Relaxed point defects in ZrHf3N4 (Pm-3m)

Each is one defect in a periodic cell, named by the atoms that it adds and removes. Nearby atoms may have rearranged, and its site needn't be the most stable one. Unless it was free, the lattice is the bulk crystal's, which may come from another functional.

One interstitial H atom (HHf12N16Zr4), relaxed in r2SCAN with the lattice free:
33
Lattice="4.5539 4.5539 -4.5493 -4.5539 4.5493 -4.5539 -4.5493 4.5539 4.5539" pbc="T T T"
N -0.02 9.081 -6.866
Hf -2.294 6.807 -4.58
Hf 2.26 6.826 -4.562
Zr -0.01 9.092 -4.578
Hf -2.275 11.361 -4.562
N 2.19 4.625 -4.48
N -0.02 6.815 -4.547
N -2.286 9.081 -4.547
N -4.476 11.292 -4.48
N -2.384 6.718 -2.387
Hf -2.294 4.525 -2.298
Hf 2.26 4.543 -2.279
N -0.02 4.558 -2.29
Hf -4.576 6.807 -2.298
Hf -0.035 6.83 -2.275
N 2.24 6.822 -2.283
N -4.543 9.081 -2.29
Hf -2.271 9.066 -2.275
N -2.279 11.342 -2.283
Hf -4.559 11.361 -2.279
H -1.165 7.937 -1.168
N -0.02 2.239 -0.024
Zr -0.01 4.527 -0.013
N -2.286 4.558 -0.024
N -4.543 6.815 -0.024
Hf -2.271 6.83 -0.039
N -6.862 9.081 -0.024
Zr -4.575 9.092 -0.013
Zr -0.028 9.073 -0.032
N -4.476 4.625 2.187
N -2.279 6.822 2.237
Hf -2.275 4.543 2.256
Hf -4.559 6.826 2.256
